Relaxed structures from a DFT study of the reaction AsH2C(CH3)3(g) → AsHC(CH3)3* + H* (dissociative adsorption) at two neighbouring rebonded atoms at a step's foot (bare Si and bare Si) on otherwise H-covered Si(001)-2×1 with rebonded SB steps

They can include metastable forms and reference structures, such as a clean host or a free molecule. Learned potentials proposed many of the starting structures, and made any amorphous part.

A slab (AsC4H101Si204), relaxed in r2SCAN+rVV10 with the first 128 atoms held:
310
Lattice="15.3748 0 0 0 30.7495 0 0 0 27.5" pbc="T T F"
H 1.922 0.789 6
H 5.766 0.789 6
H 9.609 0.789 6
H 13.453 0.789 6
H 1.922 3.055 6
H 5.766 3.055 6
H 9.609 3.055 6
H 13.453 3.055 6
H 1.922 4.633 6
H 5.766 4.633 6
H 9.609 4.633 6
H 13.453 4.633 6
H 1.922 6.899 6
H 5.766 6.899 6
H 9.609 6.899 6
H 13.453 6.899 6
H 1.922 8.476 6
H 5.766 8.476 6
H 9.609 8.476 6
H 13.453 8.476 6
H 1.922 10.742 6
H 5.766 10.742 6
H 9.609 10.742 6
H 13.453 10.742 6
H 1.922 12.32 6
H 5.766 12.32 6
H 9.609 12.32 6
H 13.453 12.32 6
H 1.922 14.586 6
H 5.766 14.586 6
H 9.609 14.586 6
H 13.453 14.586 6
H 1.922 16.164 6
H 5.766 16.164 6
H 9.609 16.164 6
H 13.453 16.164 6
H 1.922 18.43 6
H 5.766 18.43 6
H 9.609 18.43 6
H 13.453 18.43 6
H 1.922 20.007 6
H 5.766 20.007 6
H 9.609 20.007 6
H 13.453 20.007 6
H 1.922 22.273 6
H 5.766 22.273 6
H 9.609 22.273 6
H 13.453 22.273 6
H 1.922 23.851 6
H 5.766 23.851 6
H 9.609 23.851 6
H 13.453 23.851 6
H 1.922 26.117 6
H 5.766 26.117 6
H 9.609 26.117 6
H 13.453 26.117 6
H 1.922 27.695 6
H 5.766 27.695 6
H 9.609 27.695 6
H 13.453 27.695 6
H 1.922 29.961 6
H 5.766 29.961 6
H 9.609 29.961 6
H 13.453 29.961 6
Si 1.922 1.922 6.968
Si 5.766 1.922 6.968
Si 9.609 1.922 6.968
Si 13.453 1.922 6.968
Si 1.922 5.766 6.968
Si 5.766 5.766 6.968
Si 9.609 5.766 6.968
Si 13.453 5.766 6.968
Si 1.922 9.609 6.968
Si 5.766 9.609 6.968
Si 9.609 9.609 6.968
Si 13.453 9.609 6.968
Si 1.922 13.453 6.968
Si 5.766 13.453 6.968
Si 9.609 13.453 6.968
Si 13.453 13.453 6.968
Si 1.922 17.297 6.968
Si 5.766 17.297 6.968
Si 9.609 17.297 6.968
Si 13.453 17.297 6.968
Si 1.922 21.14 6.968
Si 5.766 21.14 6.968
Si 9.609 21.14 6.968
Si 13.453 21.14 6.968
Si 1.922 24.984 6.968
Si 5.766 24.984 6.968
Si 9.609 24.984 6.968
Si 13.453 24.984 6.968
Si 1.922 28.828 6.968
Si 5.766 28.828 6.968
Si 9.609 28.828 6.968
Si 13.453 28.828 6.968
Si 0 1.922 8.327
Si 3.844 1.922 8.327
Si 7.687 1.922 8.327
Si 11.531 1.922 8.327
Si 0 5.766 8.327
Si 3.844 5.766 8.327
Si 7.687 5.766 8.327
Si 11.531 5.766 8.327
Si 0 9.609 8.327
Si 3.844 9.609 8.327
Si 7.687 9.609 8.327
Si 11.531 9.609 8.327
Si 0 13.453 8.327
Si 3.844 13.453 8.327
Si 7.687 13.453 8.327
Si 11.531 13.453 8.327
Si 0 17.297 8.327
Si 3.844 17.297 8.327
Si 7.687 17.297 8.327
Si 11.531 17.297 8.327
Si 0 21.14 8.327
Si 3.844 21.14 8.327
Si 7.687 21.14 8.327
Si 11.531 21.14 8.327
Si 0 24.984 8.327
Si 3.844 24.984 8.327
Si 7.687 24.984 8.327
Si 11.531 24.984 8.327
Si 0 28.828 8.327
Si 3.844 28.828 8.327
Si 7.687 28.828 8.327
Si 11.531 28.828 8.327
Si 0.001 3.844 9.63
Si 3.844 3.844 9.629
Si 7.686 3.844 9.629
Si 11.529 3.844 9.63
Si 3.877 11.527 9.618
Si 7.662 11.527 9.617
Si 11.539 11.527 9.615
Si 15.366 11.526 9.613
Si 3.863 26.91 9.615
Si 7.668 26.91 9.615
Si 11.55 26.91 9.616
Si 15.355 26.91 9.616
Si 3.874 15.379 9.669
Si 7.66 15.38 9.67
Si 11.553 15.379 9.668
Si 15.354 15.38 9.669
Si 3.877 19.218 9.71
Si 7.654 19.218 9.71
Si 11.563 19.218 9.711
Si 15.342 19.218 9.711
Si 3.869 23.056 9.668
Si 7.662 23.056 9.668
Si 11.556 23.056 9.669
Si 15.35 23.056 9.669
Si 0.005 7.716 9.79
Si 3.856 7.719 9.798
Si 7.677 7.717 9.795
Si 11.521 7.719 9.793
Si 3.846 30.719 9.794
Si 7.685 30.719 9.795
Si 11.532 30.719 9.795
Si 15.373 30.719 9.795
Si 1.923 3.844 10.944
Si 5.765 3.848 10.946
Si 9.607 3.845 10.944
Si 13.452 3.841 10.943
Si 1.932 11.496 10.865
Si 9.602 11.486 10.876
Si 13.453 11.591 10.94
Si 1.922 26.939 10.869
Si 9.609 26.939 10.869
Si 5.771 11.562 10.974
Si 1.926 15.378 10.952
Si 9.608 15.372 10.954
Si 1.923 19.216 11.006
Si 9.608 19.214 11.007
Si 1.922 23.055 10.953
Si 9.609 23.054 10.953
Si 5.765 26.857 10.958
Si 13.453 26.857 10.958
Si 5.768 15.412 11.08
Si 13.453 15.431 11.068
Si 5.765 23.007 11.073
Si 13.453 23.008 11.073
Si 1.926 7.758 11.23
Si 9.599 7.773 11.235
Si 13.451 7.763 11.224
Si 5.765 19.214 11.174
Si 13.452 19.217 11.174
Si 1.922 30.679 11.235
Si 5.766 30.66 11.246
Si 9.609 30.68 11.235
Si 13.452 30.659 11.246
Si 5.768 7.806 11.261
Si 1.937 13.39 12.162
Si 9.576 13.384 12.164
Si 1.922 25.042 12.161
Si 9.609 25.042 12.161
Si 5.789 13.455 12.349
Si 13.464 13.472 12.332
Si 1.925 17.266 12.303
Si 9.604 17.263 12.303
Si 1.922 21.166 12.303
Si 9.608 21.165 12.303
Si 5.765 24.965 12.337
Si 13.453 24.966 12.338
Si 1.923 2.01 12.429
Si 5.765 2.005 12.426
Si 9.606 2.012 12.429
Si 13.452 2.004 12.429
Si 1.925 5.68 12.426
Si 5.765 5.696 12.418
Si 9.6 5.686 12.42
Si 13.454 5.683 12.424
Si 1.941 9.847 12.52
Si 9.446 9.848 12.542
Si 13.477 9.865 12.523
Si 1.922 28.587 12.525
Si 9.609 28.587 12.526
Si 5.851 9.894 12.597
Si 5.768 17.265 12.552
Si 13.453 17.27 12.558
Si 5.766 21.162 12.554
Si 13.453 21.163 12.556
Si 5.765 28.557 12.559
Si 13.453 28.557 12.56
Si 11.45 10.664 13.532
Si 11.464 13.171 13.54
Si -0.001 2.639 13.642
Si 3.846 2.641 13.641
Si 7.684 2.643 13.643
Si 11.53 2.642 13.642
Si 0.001 5.05 13.638
Si 3.85 5.052 13.638
Si 7.681 5.054 13.638
Si 11.525 5.055 13.63
Si 0.071 13.138 13.563
Si 3.796 13.118 13.566
Si 7.751 13.051 13.6
Si 0.062 25.302 13.567
Si 3.781 25.302 13.567
Si 7.749 25.302 13.567
Si 11.468 25.302 13.567
Si 0.036 10.64 13.72
Si 3.853 10.613 13.728
Si 0.024 27.801 13.736
Si 3.82 27.801 13.736
Si 7.711 27.801 13.736
Si 11.507 27.801 13.736
Si 0.118 17.18 13.802
Si 3.732 17.176 13.802
Si 7.8 17.17 13.806
Si 11.412 17.182 13.802
Si 0.116 21.254 13.803
Si 3.729 21.254 13.803
Si 7.802 21.253 13.803
Si 11.415 21.254 13.803
Si 7.692 10.502 14.074
Si 8.37 15.036 14.878
Si 0.722 15.068 14.899
Si 3.143 15.057 14.894
Si 10.791 15.075 14.904
Si 0.712 23.368 14.9
Si 3.133 23.367 14.899
Si 8.398 23.367 14.899
Si 10.818 23.368 14.9
H -0.001 2.117 15.042
H 3.844 2.115 15.04
H 7.686 2.116 15.041
H 11.53 2.125 15.044
H 3.845 5.577 15.037
H 7.687 5.584 15.035
H 11.53 5.587 15.03
H 15.369 5.58 15.037
Si 0.717 19.217 14.98
Si 3.131 19.214 14.978
Si 8.397 19.212 14.977
Si 10.812 19.218 14.981
H 0.037 10.138 15.13
H 3.797 10.136 15.143
H 0.04 28.292 15.146
H 3.804 28.292 15.146
H 7.727 28.292 15.146
H 11.491 28.292 15.146
H 11.908 8.343 15.808
As 11.736 9.84 15.779
H 13.12 10.246 16.203
H 0.233 15.064 16.313
H 3.617 15.067 16.311
H 7.913 15.071 16.303
H 11.293 15.05 16.313
H 0.228 23.368 16.313
H 3.616 23.368 16.313
H 7.915 23.368 16.313
H 11.302 23.368 16.313
H 9.409 11.712 16.379
H 0.223 19.217 16.39
H 3.623 19.217 16.389
H 7.908 19.217 16.389
H 11.307 19.217 16.39
H 8.879 9.235 16.574
H 10.873 12.388 17.134
C 10.079 11.644 17.24
C 10.632 10.233 17.4
C 9.519 9.196 17.46
H 9.913 8.184 17.577
H 9.501 11.898 18.133
H 8.891 9.413 18.328
C 11.564 10.123 18.601
H 12.353 10.876 18.578
H 12.023 9.135 18.677
H 10.975 10.283 19.51

A slab (AsC4H101Si204), relaxed in r2SCAN+rVV10 with the first 128 atoms held:
310
Lattice="15.3748 0 0 0 30.7495 0 0 0 27.5" pbc="T T F"
H 1.922 0.789 6
H 5.766 0.789 6
H 9.609 0.789 6
H 13.453 0.789 6
H 1.922 3.055 6
H 5.766 3.055 6
H 9.609 3.055 6
H 13.453 3.055 6
H 1.922 4.633 6
H 5.766 4.633 6
H 9.609 4.633 6
H 13.453 4.633 6
H 1.922 6.899 6
H 5.766 6.899 6
H 9.609 6.899 6
H 13.453 6.899 6
H 1.922 8.476 6
H 5.766 8.476 6
H 9.609 8.476 6
H 13.453 8.476 6
H 1.922 10.742 6
H 5.766 10.742 6
H 9.609 10.742 6
H 13.453 10.742 6
H 1.922 12.32 6
H 5.766 12.32 6
H 9.609 12.32 6
H 13.453 12.32 6
H 1.922 14.586 6
H 5.766 14.586 6
H 9.609 14.586 6
H 13.453 14.586 6
H 1.922 16.164 6
H 5.766 16.164 6
H 9.609 16.164 6
H 13.453 16.164 6
H 1.922 18.43 6
H 5.766 18.43 6
H 9.609 18.43 6
H 13.453 18.43 6
H 1.922 20.007 6
H 5.766 20.007 6
H 9.609 20.007 6
H 13.453 20.007 6
H 1.922 22.273 6
H 5.766 22.273 6
H 9.609 22.273 6
H 13.453 22.273 6
H 1.922 23.851 6
H 5.766 23.851 6
H 9.609 23.851 6
H 13.453 23.851 6
H 1.922 26.117 6
H 5.766 26.117 6
H 9.609 26.117 6
H 13.453 26.117 6
H 1.922 27.695 6
H 5.766 27.695 6
H 9.609 27.695 6
H 13.453 27.695 6
H 1.922 29.961 6
H 5.766 29.961 6
H 9.609 29.961 6
H 13.453 29.961 6
Si 1.922 1.922 6.968
Si 5.766 1.922 6.968
Si 9.609 1.922 6.968
Si 13.453 1.922 6.968
Si 1.922 5.766 6.968
Si 5.766 5.766 6.968
Si 9.609 5.766 6.968
Si 13.453 5.766 6.968
Si 1.922 9.609 6.968
Si 5.766 9.609 6.968
Si 9.609 9.609 6.968
Si 13.453 9.609 6.968
Si 1.922 13.453 6.968
Si 5.766 13.453 6.968
Si 9.609 13.453 6.968
Si 13.453 13.453 6.968
Si 1.922 17.297 6.968
Si 5.766 17.297 6.968
Si 9.609 17.297 6.968
Si 13.453 17.297 6.968
Si 1.922 21.14 6.968
Si 5.766 21.14 6.968
Si 9.609 21.14 6.968
Si 13.453 21.14 6.968
Si 1.922 24.984 6.968
Si 5.766 24.984 6.968
Si 9.609 24.984 6.968
Si 13.453 24.984 6.968
Si 1.922 28.828 6.968
Si 5.766 28.828 6.968
Si 9.609 28.828 6.968
Si 13.453 28.828 6.968
Si 0 1.922 8.327
Si 3.844 1.922 8.327
Si 7.687 1.922 8.327
Si 11.531 1.922 8.327
Si 0 5.766 8.327
Si 3.844 5.766 8.327
Si 7.687 5.766 8.327
Si 11.531 5.766 8.327
Si 0 9.609 8.327
Si 3.844 9.609 8.327
Si 7.687 9.609 8.327
Si 11.531 9.609 8.327
Si 0 13.453 8.327
Si 3.844 13.453 8.327
Si 7.687 13.453 8.327
Si 11.531 13.453 8.327
Si 0 17.297 8.327
Si 3.844 17.297 8.327
Si 7.687 17.297 8.327
Si 11.531 17.297 8.327
Si 0 21.14 8.327
Si 3.844 21.14 8.327
Si 7.687 21.14 8.327
Si 11.531 21.14 8.327
Si 0 24.984 8.327
Si 3.844 24.984 8.327
Si 7.687 24.984 8.327
Si 11.531 24.984 8.327
Si 0 28.828 8.327
Si 3.844 28.828 8.327
Si 7.687 28.828 8.327
Si 11.531 28.828 8.327
Si 0.001 3.844 9.631
Si 3.844 3.844 9.63
Si 7.686 3.844 9.629
Si 11.529 3.844 9.63
Si 3.881 11.528 9.615
Si 7.652 11.53 9.61
Si 11.544 11.527 9.615
Si 15.358 11.524 9.619
Si 3.863 26.91 9.615
Si 7.668 26.91 9.615
Si 11.55 26.91 9.616
Si 15.355 26.91 9.616
Si 3.875 15.379 9.669
Si 7.66 15.38 9.67
Si 11.552 15.379 9.669
Si 15.352 15.379 9.67
Si 3.876 19.218 9.71
Si 7.654 19.218 9.71
Si 11.563 19.217 9.711
Si 15.342 19.218 9.712
Si 3.868 23.056 9.669
Si 7.662 23.056 9.668
Si 11.556 23.056 9.669
Si 15.35 23.056 9.669
Si 0.005 7.717 9.791
Si 3.86 7.719 9.797
Si 7.677 7.716 9.793
Si 11.524 7.719 9.793
Si 3.846 30.719 9.795
Si 7.685 30.719 9.794
Si 11.533 30.719 9.795
Si 15.373 30.719 9.795
Si 1.922 3.844 10.946
Si 5.766 3.848 10.947
Si 9.608 3.847 10.945
Si 13.452 3.841 10.944
Si 1.935 11.501 10.855
Si 9.595 11.503 10.85
Si 1.922 26.939 10.869
Si 9.609 26.939 10.869
Si 5.771 11.56 10.978
Si 13.447 11.575 10.961
Si 1.927 15.379 10.951
Si 9.607 15.374 10.955
Si 1.922 19.215 11.007
Si 9.608 19.215 11.007
Si 1.922 23.054 10.953
Si 9.609 23.054 10.953
Si 5.765 26.857 10.958
Si 13.453 26.856 10.958
Si 5.768 15.411 11.081
Si 13.451 15.425 11.071
Si 5.765 23.007 11.073
Si 13.453 23.007 11.073
Si 1.93 7.757 11.225
Si 9.6 7.776 11.229
Si 13.453 7.763 11.232
Si 5.765 19.214 11.174
Si 13.452 19.214 11.175
Si 1.922 30.679 11.235
Si 5.766 30.66 11.246
Si 9.609 30.679 11.235
Si 13.453 30.658 11.246
Si 5.771 7.808 11.263
Si 1.94 13.391 12.157
Si 9.576 13.386 12.162
Si 1.922 25.042 12.161
Si 9.609 25.042 12.161
Si 13.461 13.465 12.34
Si 1.924 17.265 12.305
Si 9.603 17.264 12.304
Si 1.922 21.166 12.304
Si 9.608 21.165 12.304
Si 5.765 24.965 12.337
Si 13.453 24.965 12.338
Si 1.923 2.01 12.43
Si 5.766 2.005 12.426
Si 9.607 2.012 12.429
Si 13.453 2.004 12.43
Si 1.926 5.681 12.427
Si 5.767 5.697 12.419
Si 9.601 5.691 12.421
Si 13.454 5.682 12.427
Si 5.791 13.454 12.351
Si 1.958 9.848 12.5
Si 9.449 9.868 12.498
Si 1.922 28.587 12.526
Si 9.609 28.588 12.526
Si 5.864 9.894 12.606
Si 13.481 9.852 12.562
Si 5.767 17.265 12.552
Si 13.452 17.267 12.559
Si 5.765 21.161 12.554
Si 13.452 21.161 12.556
Si 5.765 28.557 12.559
Si 13.453 28.556 12.56
Si 11.444 10.659 13.543
Si 11.458 13.167 13.547
Si 0 2.639 13.644
Si 3.847 2.642 13.642
Si 7.685 2.643 13.642
Si 11.53 2.641 13.642
Si 0.002 5.051 13.641
Si 3.851 5.053 13.639
Si 7.682 5.054 13.639
Si 11.524 5.052 13.63
Si 7.754 13.044 13.601
Si 0.076 13.137 13.559
Si 3.797 13.118 13.565
Si 0.062 25.301 13.567
Si 3.781 25.301 13.567
Si 7.749 25.302 13.567
Si 11.468 25.301 13.567
Si 0.069 10.641 13.708
Si 3.86 10.612 13.725
Si 0.024 27.8 13.737
Si 3.82 27.8 13.736
Si 7.711 27.8 13.736
Si 11.507 27.8 13.737
Si 0.117 17.176 13.806
Si 3.731 17.174 13.804
Si 7.799 17.168 13.807
Si 11.411 17.18 13.802
Si 0.115 21.253 13.804
Si 3.729 21.253 13.803
Si 7.802 21.252 13.803
Si 11.414 21.253 13.803
Si 7.716 10.497 14.075
Si 8.369 15.033 14.877
Si 0.721 15.062 14.902
Si 3.142 15.054 14.896
Si 10.789 15.075 14.905
Si 0.712 23.367 14.9
Si 3.132 23.367 14.899
Si 8.398 23.366 14.899
Si 10.818 23.367 14.9
H 3.845 2.116 15.04
H 7.688 2.117 15.041
H 11.53 2.125 15.044
H 15.372 2.118 15.044
H 3.845 5.577 15.038
H 7.69 5.579 15.038
H 11.522 5.581 15.032
H 15.37 5.582 15.04
Si 0.717 19.215 14.981
Si 3.131 19.214 14.979
Si 8.397 19.211 14.978
Si 10.811 19.216 14.981
H 0.129 10.143 15.113
H 3.787 10.133 15.139
H 0.039 28.292 15.146
H 3.804 28.292 15.146
H 7.727 28.292 15.146
H 11.491 28.292 15.146
H 13.782 8.626 15.499
H 10.336 8.473 15.731
As 11.051 9.795 15.763
H 13.647 11.179 16.178
H 0.224 15.043 16.313
H 3.619 15.063 16.312
H 7.914 15.064 16.303
H 11.292 15.052 16.314
H 0.228 23.368 16.314
H 3.616 23.368 16.313
H 7.915 23.368 16.313
H 11.302 23.368 16.313
H 12.852 7.451 16.445
H 0.224 19.217 16.391
H 3.623 19.218 16.39
H 7.907 19.218 16.389
H 11.306 19.217 16.391
C 13.398 8.396 16.495
H 10.051 10.632 16.502
C 12.53 9.519 17.053
C 13.279 10.845 17.15
H 14.26 8.25 17.152
H 12.648 11.632 17.569
H 14.145 10.724 17.806
H 11.348 8.198 18.322
C 11.921 9.124 18.393
H 11.276 9.905 18.796
H 12.731 8.956 19.11
